Relaxed point defects in Sc2Ge2O7 (Fd-3m)

Each is one defect in a periodic cell, named by the atoms that it adds and removes. Nearby atoms may have rearranged, and its site needn't be the most stable one. Unless it was free, the lattice is the bulk crystal's, which may come from another functional.

W in place of one Sc atom (Ge32O112Sc31W, charge +2, atomic moments summing to 1 μB), relaxed in r2SCAN:
176
Lattice="-9.6072 0 9.6072 0 9.6072 9.6072 -9.6072 9.6072 0" pbc="T T T"
Sc -4.807 4.803 0.003
Ge -7.202 7.195 0.005
O -1.534 1.161 1.138
O -8.439 8.069 1.148
O -3.596 3.181 1.21
O -6.426 6.01 1.209
Ge -2.391 0.005 2.388
Ge -9.6 7.215 2.388
Sc -7.187 9.604 2.442
Sc -9.599 12.033 2.449
O -3.586 1.202 3.169
O -8.405 6.019 3.172
O -4.014 3.594 3.607
O -1.205 3.601 3.604
O -6.012 5.593 3.606
O -8.808 8.418 3.58
O -6.008 8.401 3.602
O -10.796 10.407 3.576
O -3.609 5.998 4.009
O -8.404 10.811 3.997
Sc -2.414 2.408 4.813
Ge -4.812 4.795 4.802
Sc -7.199 7.193 4.814
Ge -9.609 9.606 4.799
Sc -4.815 9.61 4.799
Ge -7.204 12.009 4.813
Sc -9.608 14.403 4.804
O -6.011 3.595 5.607
O -10.81 8.407 5.59
O -6.449 1.203 6.035
O -8.404 3.16 6.033
O -3.609 4.008 6.007
O -11.212 5.996 5.987
O -8.406 5.989 6.001
O -5.6 5.997 6.007
O -1.609 6.007 6.003
O -13.22 8.003 5.986
O -3.602 7.998 6.002
O -8.405 8.809 5.993
O -13.226 10.809 6
O -10.406 10.812 5.991
O -6.415 10.805 6.007
O -8.41 12.8 6.006
O -6.006 8.403 6.409
O -10.81 13.211 6.409
Sc -4.807 2.408 7.206
Ge -12.01 4.811 7.204
Sc -7.201 4.8 7.207
Ge -2.404 4.798 7.201
Ge -14.405 7.205 7.204
Sc -9.606 7.203 7.203
Ge -4.812 7.203 7.2
Sc -0.028 7.155 7.159
Sc -12.013 9.609 7.203
Ge -7.211 9.601 7.207
Sc -2.457 9.573 7.152
Ge -9.613 12.005 7.206
Sc -4.815 12.011 7.205
Sc -7.204 14.4 7.205
O -13.209 6.007 8.004
O -3.592 6.016 7.998
O -8.415 10.801 8.001
O -8.571 1.039 8.061
O -8.804 3.533 8.434
O -6.007 3.601 8.43
O -10.795 5.587 8.397
O -5.995 6.408 8.409
O -13.629 8.42 8.396
O -10.813 8.403 8.399
O -8.003 8.388 8.401
O -3.993 8.41 8.392
O -1.136 8.477 8.427
O -15.683 10.411 8.435
O -6.004 10.394 8.407
O -10.827 11.212 8.399
O -12.807 13.22 8.409
O -8.82 13.211 8.407
O -6.003 13.212 8.411
O -10.806 15.224 8.393
O -8.39 5.969 8.812
O -13.247 10.826 8.811
O -3.597 10.81 8.81
O -8.406 15.618 8.811
Ge -9.605 4.785 9.605
Sc -4.789 4.818 9.597
Sc -12.006 7.209 9.609
Ge -7.203 7.196 9.607
Sc -2.424 7.183 9.578
Ge -14.429 9.61 9.604
Sc -9.611 9.604 9.603
Ge -4.799 9.607 9.606
Ge -12.018 12.012 9.607
Sc -7.212 12.002 9.607
Ge -2.414 12.015 9.611
Ge -9.608 14.415 9.606
Sc -16.744 12.076 9.708
O -10.806 3.588 10.405
O -15.625 8.408 10.405
O -5.984 8.392 10.398
O -10.822 13.229 10.398
O -8.399 3.989 10.817
O -13.213 6.001 10.806
O -10.393 5.993 10.805
O -6.407 5.995 10.809
O -8.398 7.994 10.81
O -13.22 8.821 10.804
O -3.561 8.808 10.781
O -18.081 10.741 10.775
O -15.225 10.816 10.817
O -11.22 10.815 10.808
O -8.41 10.804 10.81
O -5.597 10.798 10.815
O -13.219 12.807 10.809
O -8.416 13.617 10.814
O -13.197 15.624 10.796
O -10.406 15.653 10.783
O -10.706 18.115 11.125
O -10.811 8.402 11.208
O -15.622 13.2 11.228
O -6.006 13.208 11.216
Sc -12.012 4.811 12.01
Ge -7.207 4.814 12.02
Sc -14.402 7.201 12.01
Ge -9.608 7.204 12.005
Ge -12.011 9.606 12.004
Sc -7.21 9.6 12.006
Ge -14.401 12.007 12.021
Sc -9.614 12.005 12.006
Ge -4.811 12.004 12.012
Sc -12.014 14.408 12.009
Ge -7.209 14.403 12.012
Sc -14.414 16.807 12.009
O -8.409 6.003 12.807
O -13.211 10.805 12.806
O -10.811 6.407 13.205
O -12.808 8.403 13.204
O -8.818 8.4 13.217
O -5.999 8.402 13.212
O -10.814 10.397 13.216
O -15.615 11.211 13.212
O -5.995 11.205 13.229
O -17.611 13.205 13.21
O -13.617 13.212 13.213
O -10.812 13.216 13.212
O -8.008 13.217 13.228
O -15.609 15.205 13.213
O -10.813 16.047 13.18
O -12.776 18.008 13.18
O -8.41 10.804 13.621
O -13.209 15.613 13.611
Ge -12.015 7.2 14.395
Sc -7.203 7.195 14.4
Ge -9.611 9.604 14.413
Sc -4.8 9.604 14.402
Sc -12.019 12.011 14.399
Ge -7.211 12.002 14.414
Ge -14.407 14.414 14.417
Sc -9.61 14.416 14.401
Ge -12.008 16.815 14.404
O -10.818 8.399 15.213
O -15.612 13.21 15.206
O -8.419 8.797 15.629
O -13.218 10.806 15.608
O -10.418 10.798 15.627
O -13.21 13.618 15.615
O -18.015 15.605 15.61
O -15.204 15.612 15.615
O -10.818 13.199 16.035
O -15.625 18.003 16.035
Ge -9.631 12.012 16.808
Ge -16.812 19.19 16.811
O -12.786 13.202 18.01
O -15.621 16.036 18.01
O -10.772 11.147 18.069
O -17.676 18.049 18.071
W -9.588 9.642 19.158

W in place of one Sc atom (Ge16O56Sc15W, charge +3), relaxed in HSE06:
88
Lattice="0 9.6072 0 -9.6072 0 0 0 0 9.6072" pbc="T T T"
Ge -7.228 7.21 0.026
Ge -2.375 2.352 0.051
Sc -7.078 2.593 0.109
Sc -2.406 7.249 0.175
O -1.147 3.537 0.803
O -6.107 8.48 0.797
O -8.488 1.141 1.008
O -8.635 8.142 1.015
O -5.612 1.272 1.146
O -1.542 1.078 1.183
O -3.559 3.174 1.219
O -8.343 4.022 1.154
O -3.61 6.008 1.236
O -0.793 5.969 1.212
O -6.449 6.08 1.241
O -3.684 8.82 1.246
O -5.968 3.661 1.608
O -1.394 8.254 1.736
Sc -7.181 0.037 2.445
Ge -4.788 2.419 2.398
Sc -0.096 2.354 2.421
Ge -7.206 4.839 2.405
Sc -2.427 4.795 2.447
Sc -4.841 7.187 2.437
Ge -0.058 7.211 2.412
Ge -2.439 9.58 2.443
O -3.62 1.203 3.193
O -8.408 6.051 3.156
O -6.041 1.617 3.536
O -8.824 8.432 3.55
O -1.228 0.784 3.633
O -8.021 3.634 3.579
O -4.014 3.604 3.613
O -1.21 3.567 3.598
O -6.014 5.614 3.618
O -1.191 6.368 3.65
O -6.038 8.432 3.593
O -3.243 8.422 3.68
O -8.429 1.215 3.961
O -3.61 5.998 4.024
Sc -9.58 4.801 4.72
Sc -4.78 0.005 4.753
Ge -7.215 2.422 4.755
Sc -2.416 2.4 4.828
Ge -4.812 4.801 4.813
Sc -7.218 7.208 4.793
Ge -2.409 7.186 4.812
Ge -9.605 9.602 4.816
O -6.023 3.605 5.58
O -1.178 8.37 5.631
O -6.4 1.221 5.937
O -3.602 1.164 6.011
O -8.404 3.178 5.976
O -3.623 3.986 6.024
O -8.431 5.988 5.982
O -5.601 5.989 6.03
O -1.635 5.991 6.039
O -8.358 8.805 5.983
O -0.799 1.178 6.055
O -3.555 7.965 6.075
O -1.234 3.584 6.412
O -5.953 8.386 6.388
Ge -7.09 0.001 7.088
Ge -0.005 2.465 7.146
Sc -0.121 7.031 7.136
Sc -4.788 2.413 7.183
Sc -7.167 4.819 7.165
Ge -2.424 4.776 7.226
Ge -4.795 7.174 7.233
Sc -2.506 9.508 7.157
O -8.464 1.088 7.922
O -3.651 5.931 8.031
O -5.97 0.817 8.339
O -3.132 3.532 8.418
O -8.777 3.593 8.38
O -5.961 3.641 8.404
O -1.201 5.59 8.398
O -6.049 6.467 8.412
O -3.987 8.376 8.439
O -7.978 8.599 8.479
O -0.961 1.552 8.557
O -1.047 8.525 8.562
O -3.508 1.141 8.81
O -8.446 6.08 8.793
W -9.367 0.097 9.306
Ge -4.819 0.009 9.599
Ge -9.6 4.796 9.601
Sc -4.715 4.819 9.569

W in place of one Sc atom (Ge16O56Sc15W, charge +2, atomic moments summing to 1 μB), loosely relaxed in HSE06:
88
Lattice="0 9.6072 0 -9.6072 0 0 0 0 9.6072" pbc="T T T"
Ge -2.417 2.414 0.002
Ge -7.194 7.19 0.005
Sc -7.126 2.477 0.113
O -1.208 3.611 0.796
O -5.99 8.396 0.794
O -1.531 1.161 1.129
O -8.432 8.072 1.146
O -8.479 1.13 1.157
O -5.614 1.2 1.217
O -3.597 3.184 1.214
O -8.405 3.993 1.214
O -6.42 6.008 1.215
O -3.589 6.015 1.184
O -0.786 6.043 1.169
O -3.557 8.819 1.164
O -1.09 8.512 1.507
O -6.018 3.587 1.626
Ge -2.388 0.008 2.383
Sc -9.6 2.424 2.446
Ge -4.798 2.4 2.417
Ge -7.206 4.809 2.416
Sc -2.408 4.803 2.399
Ge -9.594 7.213 2.386
Sc -4.812 7.183 2.399
Sc -7.192 9.594 2.434
O -3.587 1.197 3.169
O -8.408 6.014 3.177
O -1.189 0.797 3.577
O -5.99 1.595 3.629
O -8.008 3.605 3.618
O -4.009 3.597 3.612
O -1.201 3.609 3.605
O -6.007 5.593 3.61
O -1.208 6.442 3.563
O -8.811 8.414 3.586
O -5.999 8.401 3.601
O -3.17 8.404 3.567
O -8.401 1.201 3.999
O -3.604 6.004 4.002
Sc -4.779 0.008 4.755
Ge -0.002 0 4.801
Ge -7.208 2.397 4.817
Sc -2.412 2.424 4.816
Sc -9.6 4.813 4.784
Ge -4.803 4.802 4.809
Sc -7.188 7.2 4.82
Ge -2.403 7.204 4.782
O -6.008 3.598 5.606
O -1.209 8.405 5.598
O -6.452 1.212 6.049
O -3.619 1.2 5.993
O -0.808 1.201 6.004
O -8.405 3.165 6.035
O -3.605 4.014 6.013
O -8.405 5.992 6.002
O -5.594 6 6.013
O -1.599 6.001 5.983
O -3.608 8.005 5.983
O -8.413 8.8 6.011
O -1.212 3.59 6.431
O -6.026 8.392 6.43
Sc -2.457 9.574 7.148
Sc -4.833 2.395 7.195
Ge -0.022 2.402 7.201
Sc -7.202 4.788 7.204
Ge -2.399 4.808 7.199
Ge -4.803 7.21 7.198
Sc -0.026 7.158 7.158
Ge -7.208 9.583 7.206
O -3.584 6.026 7.999
O -8.585 1.026 8.064
O -6.074 0.795 8.44
O -8.81 3.536 8.435
O -6 3.605 8.43
O -3.175 3.621 8.417
O -1.175 5.613 8.379
O -5.994 6.43 8.412
O -3.999 8.435 8.375
O -1.131 8.485 8.43
O -1.171 1.536 8.463
O -8.073 8.439 8.469
O -3.632 1.23 8.809
O -8.381 5.978 8.812
W -9.586 0.042 9.543
Ge -4.81 0.005 9.604
Ge -9.602 4.796 9.603
Sc -4.767 4.827 9.566
Sc -2.412 7.195 9.593

W in place of one Sc atom (Ge16O56Sc15W, charge +1, atomic moments summing to 2 μB), loosely relaxed in HSE06:
88
Lattice="0 9.6072 0 -9.6072 0 0 0 0 9.6072" pbc="T T T"
Sc -7.181 2.419 0.026
O -1.195 3.593 0.788
O -6.014 8.411 0.787
O -8.41 1.197 1.193
O -5.601 1.205 1.202
O -1.528 1.16 1.159
O -3.585 3.177 1.204
O -8.402 4.007 1.202
O -6.429 6.021 1.203
O -3.605 6.001 1.197
O -0.79 6.014 1.191
O -8.448 8.078 1.156
O -3.598 8.817 1.197
O -1.163 8.445 1.526
O -5.997 3.609 1.604
Sc -7.192 0.022 2.419
Sc -9.594 2.415 2.412
Ge -4.797 2.403 2.401
Ge -7.204 4.809 2.401
Sc -2.413 4.8 2.409
Sc -4.802 7.204 2.401
Ge 0 7.211 2.395
Ge -2.397 9.606 2.394
O -3.586 1.204 3.176
O -8.402 6.022 3.173
O -1.196 0.789 3.591
O -5.997 1.607 3.608
O -8.001 3.613 3.611
O -4.008 3.604 3.599
O -1.199 3.605 3.604
O -6.005 5.6 3.601
O -1.205 6.429 3.583
O -8.817 8.412 3.591
O -6.001 8.408 3.604
O -3.178 8.401 3.585
O -8.402 1.204 4.004
O -3.602 6.004 4.006
Sc -4.804 0.002 4.799
Ge 0 0 4.801
Ge -7.205 2.403 4.806
Sc -2.401 2.404 4.807
Sc -9.604 4.803 4.797
Ge -4.804 4.804 4.802
Sc -7.198 7.199 4.802
Ge -2.402 7.204 4.796
O -6.004 3.602 5.598
O -1.204 8.402 5.599
O -6.43 1.205 6.018
O -3.607 1.198 5.999
O -0.79 1.198 6.008
O -8.402 3.177 6.02
O -3.602 4.008 6.003
O -8.408 6 5.997
O -5.598 6.005 6.003
O -1.606 5.996 5.995
O -3.609 8 5.996
O -8.41 8.817 6.01
O -1.206 3.585 6.428
O -6.021 8.402 6.427
Ge -7.21 0 7.208
Sc -4.804 2.407 7.198
Ge 0 2.396 7.209
Sc -7.205 4.8 7.201
Ge -2.402 4.798 7.202
Ge -4.809 7.205 7.203
Sc -0.018 7.191 7.181
Sc -2.428 9.58 7.189
O -3.611 5.996 7.999
O -8.449 1.157 8.076
O -6.012 0.791 8.408
O -1.16 1.527 8.445
O -8.817 3.595 8.407
O -6 3.606 8.408
O -3.177 3.586 8.4
O -1.205 5.601 8.402
O -6.02 6.43 8.401
O -8.08 8.446 8.443
O -4.006 8.406 8.398
O -1.195 8.41 8.41
O -3.595 1.197 8.816
O -8.409 6.011 8.814
W -9.603 0.003 9.602
Ge -4.804 -0.001 9.605
Ge -2.397 2.397 9.605
Sc -4.802 4.809 9.6
Ge 0.001 4.802 9.605
Ge -7.21 7.21 9.605
Sc -2.406 7.179 9.59

W in place of one Sc atom (Ge16O56Sc15W, charge -1), loosely relaxed in HSE06:
88
Lattice="0 9.6072 0 -9.6072 0 0 0 0 9.6072" pbc="T T T"
Ge -2.401 2.401 -0.001
Sc -2.325 7.269 0.063
O -1.195 3.593 0.788
O -6.012 8.41 0.789
O -5.576 1.203 1.193
O -1.576 1.197 1.2
O -3.585 3.189 1.209
O -8.404 4.03 1.193
O -6.418 6.02 1.207
O -3.603 6.003 1.202
O -0.784 6.004 1.201
O -8.408 8.031 1.201
O -3.604 8.819 1.2
O -8.317 1.288 1.278
O -5.986 3.621 1.612
O -1.208 8.399 1.579
Sc -0.052 2.338 2.341
Sc -7.269 9.558 2.348
Ge -2.406 0 2.401
Ge -4.812 2.401 2.397
Ge -7.204 4.794 2.397
Sc -2.415 4.801 2.41
Ge -9.606 7.202 2.403
Sc -4.803 7.2 2.403
O -3.592 1.207 3.187
O -8.398 6.015 3.186
O -1.2 0.79 3.594
O -5.982 1.615 3.622
O -7.991 3.627 3.624
O -4.005 3.605 3.6
O -1.204 3.603 3.604
O -6.002 5.602 3.601
O -1.206 6.415 3.589
O -8.815 8.407 3.595
O -6.002 8.403 3.605
O -3.19 8.398 3.588
O -8.409 1.197 4.022
O -3.602 6.003 4.006
Sc -4.805 0.004 4.803
Ge -0.001 -0.001 4.799
Ge -7.207 2.4 4.79
Sc -2.403 2.407 4.808
Sc -9.601 4.8 4.799
Ge -4.804 4.803 4.802
Sc -7.195 7.197 4.806
Ge -2.397 7.208 4.811
O -6.003 3.602 5.602
O -1.195 8.409 5.568
O -6.422 1.206 6.012
O -3.609 1.207 5.998
O -0.789 1.204 6
O -8.401 3.185 6.012
O -3.603 4.006 6.004
O -8.401 5.998 5.997
O -5.601 6.006 6.002
O -1.616 5.984 5.983
O -3.624 7.991 5.98
O -8.405 8.821 6.003
O -1.207 3.589 6.419
O -6.018 8.401 6.417
Ge -7.209 0.002 7.207
Ge -9.606 2.398 7.206
Sc -4.803 2.411 7.195
Sc -7.203 4.804 7.199
Ge -2.396 4.814 7.208
Ge -4.793 7.212 7.207
Sc -2.356 0.05 7.267
Sc -9.558 7.26 7.255
O -8.406 1.202 8.033
O -3.63 5.978 7.987
O -1.31 8.297 8.289
O -6.009 0.793 8.403
O -1.208 1.574 8.399
O -8.814 3.599 8.402
O -5.998 3.611 8.398
O -3.188 3.594 8.402
O -1.197 5.574 8.411
O -6.012 6.42 8.401
O -8.034 8.399 8.399
O -4.033 8.416 8.405
O -3.603 1.205 8.817
O -8.401 6.003 8.815
Ge -4.807 0.001 9.604
Sc -7.243 2.358 9.573
Ge -9.605 4.8 9.604
Sc -4.793 4.817 9.59
Ge -7.207 7.207 9.605
W -0.015 9.592 9.602

Ti in place of one Sc atom (Ge16O56Sc15Ti, charge -1, atomic moments summing to 1.8 μB), loosely relaxed in r2SCAN:
88
Lattice="0 9.6072 0 -9.6072 0 0 0 0 9.6072" pbc="T T T"
Sc -2.358 7.24 0.033
O -1.203 3.604 0.79
O -6.002 8.403 0.789
O -8.356 1.248 1.246
O -5.585 1.199 1.197
O -1.613 1.222 1.22
O -3.601 3.198 1.201
O -8.409 4.02 1.197
O -6.41 6.005 1.198
O -3.604 6.002 1.201
O -0.791 6.002 1.2
O -8.384 7.992 1.222
O -3.606 8.816 1.202
O -5.996 3.611 1.611
O -1.225 8.383 1.613
Ge -4.809 2.399 2.399
Sc -0.035 2.363 2.358
Ge -7.206 4.798 2.397
Sc -2.41 4.8 2.406
Sc -4.806 7.202 2.398
Ge 0.001 7.207 2.398
Sc -7.246 9.575 2.365
Ge -2.401 9.605 2.4
O -3.599 1.203 3.195
O -8.405 6.005 3.194
O -1.202 0.791 3.603
O -5.994 1.612 3.611
O -7.993 3.615 3.613
O -4.008 3.605 3.6
O -1.204 3.603 3.603
O -6.003 5.601 3.6
O -1.202 6.409 3.598
O -8.815 8.405 3.602
O -6.003 8.402 3.602
O -3.198 8.405 3.601
O -8.407 1.198 4.019
O -3.603 6.003 4.006
Ge 0.001 -0.001 4.802
Ge -7.206 2.399 4.797
Sc -2.398 2.402 4.806
Sc -9.599 4.802 4.794
Ge -4.804 4.803 4.802
Sc -7.199 7.201 4.801
Ge -2.398 7.206 4.807
Sc -4.801 9.604 4.803
O -6.003 3.603 5.598
O -1.195 8.405 5.584
O -6.41 1.203 6.006
O -3.603 1.203 6.001
O -0.79 1.203 6
O -8.405 3.198 6.004
O -3.603 4.007 6.002
O -8.402 6.003 5.998
O -5.6 6.005 6.001
O -1.611 5.994 5.993
O -3.611 7.993 5.993
O -8.403 8.817 6
O -1.204 3.598 6.409
O -6.004 8.407 6.407
Ge -7.206 0 7.206
Sc -2.368 0.03 7.247
Ge -9.606 2.401 7.205
Sc -4.804 2.404 7.199
Sc -7.206 4.804 7.203
Ge -2.399 4.808 7.205
Sc -9.576 7.247 7.234
Ge -4.799 7.208 7.206
O -8.385 1.223 7.992
O -3.615 5.992 7.99
O -6.001 0.792 8.403
O -1.222 1.612 8.384
O -8.816 3.606 8.401
O -6.003 3.604 8.4
O -3.199 3.6 8.402
O -1.201 5.584 8.408
O -6.006 6.41 8.403
O -7.993 8.383 8.38
O -4.019 8.409 8.406
O -1.248 8.354 8.356
O -3.605 1.202 8.815
O -8.404 6.001 8.813
Ge -4.804 -0.001 9.606
Ti -0.016 0.018 9.601
Sc -7.241 2.364 9.577
Ge -2.402 2.402 9.605
Sc -4.804 4.809 9.599
Ge 0 4.804 9.605
Ge -7.209 7.208 9.604

Ti in place of one Sc atom (Ge16O56Sc15Ti, atomic moments summing to 0.9 μB), loosely relaxed in r2SCAN:
88
Lattice="0 9.6072 0 -9.6072 0 0 0 0 9.6072" pbc="T T T"
Sc -7.221 2.381 0.005
O -1.206 3.609 0.788
O -5.996 8.4 0.787
O -8.428 1.181 1.205
O -5.603 1.197 1.202
O -1.593 1.208 1.199
O -3.603 3.193 1.2
O -8.41 4.004 1.203
O -6.412 6.003 1.199
O -3.595 6.012 1.188
O -0.791 6.015 1.193
O -8.395 8.009 1.202
O -3.593 8.816 1.193
O -6.006 3.601 1.607
O -1.167 8.44 1.58
Ge -2.398 0.005 2.395
Ge -4.807 2.4 2.401
Sc -0.02 2.393 2.385
Ge -7.206 4.8 2.4
Sc -2.411 4.807 2.404
Ge -9.601 7.209 2.394
Sc -4.8 7.202 2.396
Sc -7.22 9.585 2.386
O -3.6 1.202 3.188
O -8.405 6.006 3.189
O -1.201 0.794 3.601
O -5.999 1.607 3.61
O -8 3.609 3.61
O -4.009 3.605 3.599
O -1.205 3.607 3.602
O -6.003 5.599 3.6
O -1.203 6.422 3.59
O -8.813 8.407 3.601
O -6.001 8.402 3.6
O -3.186 8.405 3.591
O -8.407 1.201 4.004
O -3.603 6.005 4.004
Sc -4.804 0 4.799
Ge 0 0 4.801
Ge -7.208 2.399 4.802
Sc -2.404 2.406 4.805
Sc -9.605 4.805 4.797
Ge -4.804 4.804 4.802
Sc -7.197 7.198 4.802
Ge -2.399 7.207 4.801
O -6.005 3.602 5.598
O -1.2 8.405 5.599
O -6.422 1.203 6.013
O -3.607 1.204 6.002
O -0.795 1.2 6.003
O -8.405 3.186 6.012
O -3.604 4.008 6.003
O -8.402 6.001 6.002
O -5.599 6.004 6.002
O -1.607 5.998 5.993
O -3.607 8 5.994
O -8.406 8.813 6.002
O -1.204 3.598 6.416
O -6.006 8.405 6.412
Sc -2.398 0.015 7.219
Sc -4.811 2.407 7.199
Ge -0.005 2.397 7.209
Sc -7.205 4.797 7.205
Ge -2.4 4.807 7.202
Sc -9.586 7.219 7.214
Ge -4.8 7.207 7.202
Ge -7.209 9.601 7.209
O -8.443 1.164 8.024
O -3.603 6.004 7.994
O -6.014 0.791 8.41
O -1.206 1.59 8.406
O -8.817 3.592 8.41
O -6.012 3.595 8.413
O -3.193 3.602 8.402
O -1.198 5.603 8.401
O -6.003 6.412 8.403
O -8.01 8.394 8.4
O -4.004 8.41 8.4
O -1.176 8.43 8.4
O -3.609 1.205 8.814
O -8.4 5.995 8.814
Ge -4.804 0 9.605
Ti -0.003 0.009 9.606
Ge -2.403 2.402 9.605
Sc -4.803 4.807 9.6
Ge 0 4.803 9.606
Ge -7.205 7.205 9.605
Sc -2.375 7.223 9.605

Ti in place of one Sc atom (Ge32O112Sc31Ti, charge +1), relaxed in r2SCAN:
176
Lattice="-9.6072 0 9.6072 0 9.6072 9.6072 -9.6072 9.6072 0" pbc="T T T"
Ti -0.269 0.217 0.057
O -1.648 1.16 1.13
O -3.619 3.204 1.21
O -6.392 5.988 1.2
O -8.358 7.975 1.203
Sc -7.235 9.521 2.34
Ge -7.205 4.8 2.407
Ge -9.584 7.215 2.377
O -3.598 1.203 3.182
O -8.406 6.005 3.196
O -4.01 3.594 3.607
O -1.19 3.616 3.616
O -6.004 5.595 3.606
O -8.808 8.421 3.583
O -6.015 8.404 3.579
O -10.806 10.419 3.578
O -3.602 6.002 4.004
O -8.412 10.828 3.99
Ge -7.204 2.397 4.808
Sc -2.405 2.41 4.808
Sc -9.592 4.811 4.793
Ge -4.801 4.798 4.803
Sc -0.025 4.839 4.841
Ge -11.996 7.202 4.797
Sc -7.195 7.202 4.805
Ge -9.606 9.616 4.79
O -6.001 3.598 5.601
O -10.8 8.41 5.584
O -6.426 1.204 6.024
O -8.397 3.184 6.019
O -3.601 4.008 6.008
O -11.189 5.991 5.981
O -8.394 6.001 6.005
O -5.59 6 6.004
O -1.607 5.991 5.985
O -13.195 7.995 5.996
O -3.595 7.993 6.004
O -8.4 8.82 5.988
O -13.212 10.805 5.999
O -10.4 10.814 5.992
O -6.412 10.805 6.006
O -8.399 12.805 6.009
O -6 8.403 6.403
O -10.801 13.212 6.42
Sc -2.437 9.534 7.125
Ge -9.588 2.391 7.204
Sc -4.798 2.405 7.201
Ge -11.995 4.81 7.193
Sc -7.195 4.805 7.211
Ge -2.393 4.811 7.2
Ge -14.399 7.203 7.196
Sc -9.593 7.206 7.203
Ge -4.806 7.202 7.201
Sc -12.006 9.604 7.199
Ge -7.204 9.6 7.203
Ge -9.604 12.005 7.207
Sc -4.81 11.998 7.202
Sc -7.193 14.396 7.201
O -8.466 1.127 8.042
O -13.182 6.019 7.985
O -3.588 6.018 7.997
O -8.404 10.8 8.001
O -8.8 3.572 8.425
O -6.012 3.585 8.415
O -10.79 5.588 8.399
O -5.995 6.405 8.404
O -13.619 8.415 8.396
O -10.802 8.405 8.398
O -7.998 8.39 8.394
O -3.982 8.411 8.39
O -15.63 10.403 8.415
O -5.996 10.389 8.402
O -10.812 11.212 8.404
O -12.797 13.222 8.407
O -8.819 13.202 8.415
O -6.002 13.198 8.409
O -10.8 15.239 8.4
O -1.116 8.526 8.486
O -8.392 5.982 8.821
O -13.22 10.818 8.813
O -3.597 10.823 8.798
O -8.389 15.591 8.818
Ge -12.058 2.454 9.604
Ge -9.605 4.789 9.611
Ge -16.789 7.186 9.601
Sc -12.001 7.207 9.599
Ge -7.199 7.2 9.603
Ge -14.41 9.609 9.605
Sc -9.609 9.61 9.606
Ge -4.786 9.606 9.602
Sc -16.808 11.978 9.592
Ge -12.01 12.012 9.606
Sc -7.207 12.004 9.609
Sc -14.41 14.393 9.612
Ge -9.609 14.414 9.607
Sc -12.003 16.78 9.573
O -10.824 3.601 10.414
O -15.595 8.393 10.394
O -5.983 8.395 10.388
O -10.823 13.231 10.402
O -18.147 10.734 10.737
O -8.416 3.987 10.829
O -13.2 6.004 10.8
O -10.391 6.002 10.806
O -6.406 5.999 10.804
O -8.392 8.001 10.807
O -13.203 8.819 10.802
O -3.577 8.8 10.797
O -15.244 10.8 10.808
O -11.209 10.819 10.814
O -8.406 10.808 10.813
O -5.588 10.797 10.809
O -13.224 12.797 10.801
O -8.421 13.623 10.821
O -13.199 15.614 10.79
O -10.407 15.652 10.785
O -10.8 8.411 11.21
O -15.623 13.202 11.211
O -6.021 13.193 11.221
O -10.725 18.12 11.171
Sc -12.002 4.814 12.01
Ge -7.199 4.809 12.009
Sc -14.395 7.198 12.009
Ge -9.598 7.209 12.004
Sc -4.805 7.2 11.995
Ge -12.005 9.608 12.007
Sc -7.206 9.6 12.006
Ge -14.423 12.003 12.006
Sc -9.606 12.012 12.014
Ge -4.815 12.004 12.015
Sc -12.014 14.412 12.011
Ge -12.022 19.204 12.029
Sc -19.131 12.071 12.093
O -8.399 6.008 12.806
O -13.218 10.803 12.791
O -10.802 6.418 13.203
O -12.801 8.403 13.207
O -8.818 8.41 13.212
O -5.999 8.401 13.2
O -10.819 10.406 13.228
O -15.606 11.216 13.22
O -6.004 11.202 13.22
O -17.597 13.212 13.213
O -13.615 13.207 13.201
O -10.807 13.22 13.216
O -7.999 13.212 13.223
O -15.602 15.202 13.205
O -10.807 16.05 13.175
O -12.795 18.003 13.201
O -8.417 10.814 13.626
O -13.197 15.606 13.609
Ge -12.003 7.198 14.404
Sc -14.435 9.631 14.372
Ge -9.612 9.608 14.419
Ge -16.803 12.008 14.417
Sc -12.017 12.016 14.407
Ge -14.4 14.409 14.406
Sc -16.802 16.808 14.402
Sc -14.424 19.203 14.426
O -10.816 8.407 15.224
O -15.602 13.21 15.206
O -8.405 8.814 15.609
O -13.215 10.795 15.599
O -13.194 13.615 15.6
O -18.002 15.625 15.628
O -15.196 15.611 15.604
O -10.415 10.792 15.651
O -10.805 13.188 16.044
O -15.592 18.02 15.999
Ge -16.81 19.197 16.822
Sc -19.101 16.858 16.873
O -17.535 17.925 17.949
O -12.81 13.225 17.998
O -15.58 15.989 18.015
O -10.754 11.229 18.113
Sc -14.43 14.432 19.209
